Relaxed point defects in BaTe2O6 (Cmcm)

Each is one defect in a periodic cell, named by the atoms that it adds and removes. Nearby atoms may have rearranged, and its site needn't be the most stable one. Unless it was free, the lattice is the bulk crystal's, which may come from another functional.

As in place of one Te atom (AsBa8O48Te15, charge -1), loosely relaxed in r2SCAN:
72
Lattice="2.7991 -6.435 7.3631 2.7991 -6.435 -7.3631 8.3972 6.435 0" pbc="T T T"
O 4.079 -5.153 -7.045
Te 5.533 -5.382 -5.596
O 5.574 -3.547 -5.583
Ba 8.4 -2.841 -5.55
O 11.222 -0.594 -5.578
O 4.125 -5.098 -4.03
O 7.078 -5.105 -4.041
O 9.873 1.331 -4.026
Te 5.597 -0.002 -3.683
Te 11.2 -0.03 -3.741
O 4.134 -7.806 -3.376
O 6.927 -1.361 -3.361
O 9.876 -1.375 -3.381
O 7.069 -7.794 -3.347
O 4.282 -1.341 -3.327
Te 5.596 -7.514 -1.86
O 2.809 -5.879 -1.867
Ba 5.567 -3.605 -1.883
Te 8.405 -1.102 -1.861
O 5.595 -9.345 -1.818
O 8.372 -5.827 -1.841
Ba 11.234 -3.632 -1.795
O 2.772 -2.892 -1.792
O 8.407 -2.93 -1.847
Te 2.727 -1.057 -1.789
O 5.629 0.603 -1.839
Ba 8.389 2.848 -1.787
O 6.912 -1.364 -0.355
O 4.125 -7.785 -0.319
O 7.073 -7.773 -0.346
O 9.721 -7.778 -0.312
O 9.873 -1.356 -0.321
O 1.265 -1.297 -0.345
O 4.259 -1.345 -0.311
Te 8.396 -6.427 0
Te 5.598 -0.013 -0.002
Te 11.195 -0.002 -0.002
As 8.397 6.431 -0.002
O 4.12 -5.083 0.318
O 7.082 -5.075 0.35
O 9.736 -5.094 0.308
O 12.734 -5.143 0.343
O 4.272 1.339 0.31
O 6.92 1.334 0.344
O 9.87 1.347 0.317
Ba 5.602 -9.287 1.79
O 8.367 -7.043 1.836
Te 11.266 -5.38 1.786
O 5.587 -3.509 1.841
O 11.223 -3.545 1.786
Ba 2.757 -2.799 1.793
O 5.629 -0.614 1.839
O 8.399 2.908 1.814
Te 5.589 -5.337 1.856
Ba 8.425 -2.836 1.876
O 11.183 -0.559 1.864
Te 8.397 1.078 1.858
O 9.713 -5.099 3.322
O 6.929 1.354 3.348
O 4.118 -5.062 3.373
O 7.067 -5.078 3.358
O 9.861 1.37 3.375
Te 2.795 -6.407 3.739
Te 5.599 -0.002 3.68
O 4.119 -7.772 4.022
O 6.922 -1.334 4.039
O 9.868 -1.337 4.028
Ba 5.585 -3.601 5.548
O 2.786 -5.842 5.574
O 8.423 -2.893 5.585
Te 8.458 -1.06 5.591
O 9.921 -1.287 7.041

As in place of one Te atom (AsBa8O48Te15, charge +1), loosely relaxed in r2SCAN:
72
Lattice="2.7991 -6.435 7.3631 2.7991 -6.435 -7.3631 8.3972 6.435 0" pbc="T T T"
O 4.095 -5.047 -7.012
Te 5.601 -5.31 -5.522
O 5.589 -3.485 -5.523
Ba 8.394 -2.801 -5.523
O 11.114 -0.555 -5.52
O 4.091 -5.044 -4.034
O 7.096 -5.025 -4.026
O 9.817 1.331 -3.949
Te 2.799 -6.411 -3.665
Te 8.393 -6.391 -3.67
O 4.142 -7.754 -3.407
O 7.053 -7.734 -3.404
O 6.936 -1.323 -3.355
O 4.288 -1.454 -3.313
O 9.914 -1.348 -3.286
O 5.613 -9.373 -1.949
Te 5.6 -7.543 -1.88
Ba 5.616 -3.645 -1.857
Ba 11.188 -3.598 -1.861
O 5.437 0.622 -1.901
O 2.96 -5.827 -1.782
O 8.234 -5.812 -1.783
O 8.387 -2.901 -1.816
Te 2.807 -1.113 -1.797
Te 8.391 -1.071 -1.835
Ba 8.393 2.846 -1.818
O 2.808 -2.942 -1.731
O 4.112 -7.89 -0.358
O 6.872 -1.328 -0.388
O 7.058 -7.856 -0.342
O 9.714 -7.771 -0.341
O 1.335 -1.322 -0.281
O 4.246 -1.295 -0.264
O 9.857 -1.322 -0.316
Te 5.597 -12.846 -0.011
Te 2.863 -6.504 0.037
Te 8.337 -6.495 0.036
Te 5.592 0.046 -0.012
O 12.622 -5.093 0.283
O 4.3 1.416 0.347
O 6.977 1.353 0.262
O 9.598 -5.093 0.379
O 10.034 1.355 0.405
O 4.364 -5.289 0.488
O 6.911 -5.213 0.525
Ba 5.587 -9.28 1.845
O 8.398 -7.163 1.839
Te 11.14 -5.352 1.842
As 5.602 -4.981 1.842
O 11.158 -3.531 1.85
O 5.603 -3.323 1.843
Ba 8.469 -2.744 1.831
O 11.189 -0.734 1.844
O 5.682 -0.509 1.841
Te 8.443 1.104 1.842
O 8.432 2.927 1.833
Ba 2.75 -2.743 1.851
O 6.834 -5.286 3.199
O 4.289 -5.219 3.157
O 9.559 -5.08 3.279
O 9.995 1.344 3.305
O 6.97 1.363 3.409
Te 2.859 -6.494 3.649
Te 8.334 -6.505 3.644
O 4.136 -7.859 4.023
O 9.874 -1.333 4.014
O 6.884 -1.321 4.059
O 2.959 -5.825 5.47
Ba 5.604 -3.634 5.543
O 8.387 -2.903 5.502
Te 8.389 -1.073 5.516
O 9.903 -1.34 6.981

As in place of one Te atom (AsBa8O48Te15, atomic moments summing to 0.8 μB), loosely relaxed in r2SCAN:
72
Lattice="2.7991 -6.435 7.3631 2.7991 -6.435 -7.3631 8.3972 6.435 0" pbc="T T T"
O 4.102 -5.064 -7.013
Te 5.596 -5.322 -5.523
O 5.591 -3.496 -5.522
Ba 8.391 -2.8 -5.522
O 11.103 -0.571 -5.521
O 4.094 -5.059 -4.036
O 7.09 -5.05 -4.03
O 9.833 1.344 -3.968
Te 8.397 -6.407 -3.674
Te 11.187 0.017 -3.673
O 4.131 -7.758 -3.394
O 7.062 -7.752 -3.395
O 4.284 -1.409 -3.315
O 9.891 -1.351 -3.309
O 6.929 -1.328 -3.349
O 5.606 -9.363 -1.926
Te 5.597 -7.535 -1.865
Ba 11.188 -3.604 -1.851
O 5.518 0.612 -1.864
O 2.878 -5.83 -1.816
O 8.297 -5.825 -1.815
Ba 5.608 -3.635 -1.806
O 2.805 -2.93 -1.756
O 8.392 -2.906 -1.82
Te 2.805 -1.102 -1.812
Te 8.394 -1.075 -1.835
Ba 8.391 2.834 -1.828
O 4.118 -7.847 -0.36
O 6.892 -1.344 -0.366
O 7.057 -7.827 -0.343
O 9.707 -7.775 -0.346
O 1.327 -1.33 -0.291
O 4.257 -1.312 -0.277
O 9.871 -1.33 -0.325
Te 5.592 -12.855 -0.006
Te 2.843 -6.465 0.023
Te 8.354 -6.464 0.022
Te 5.601 0.028 -0.005
O 12.643 -5.085 0.294
O 6.96 1.351 0.285
O 4.222 -5.172 0.393
O 7.008 -5.143 0.418
O 9.667 -5.097 0.35
O 9.946 1.348 0.373
O 4.298 1.389 0.352
Ba 5.595 -9.245 1.843
O 8.402 -7.11 1.842
Te 11.161 -5.351 1.839
As 5.603 -5.139 1.844
O 5.601 -3.46 1.846
O 11.178 -3.525 1.839
Ba 8.396 -2.812 1.834
O 11.198 -0.678 1.842
O 5.686 -0.551 1.842
Te 8.43 1.092 1.844
O 8.412 2.918 1.844
Ba 2.81 -2.823 1.85
O 6.978 -5.171 3.292
O 4.194 -5.149 3.27
O 9.647 -5.084 3.312
O 9.926 1.337 3.329
O 6.95 1.358 3.395
Te 2.842 -6.464 3.661
Te 8.357 -6.465 3.663
O 4.135 -7.831 4.028
O 6.899 -1.337 4.043
O 9.884 -1.341 4.021
O 2.887 -5.833 5.5
Ba 5.603 -3.63 5.485
O 8.391 -2.908 5.507
Te 8.393 -1.077 5.517
O 9.884 -1.344 6.999
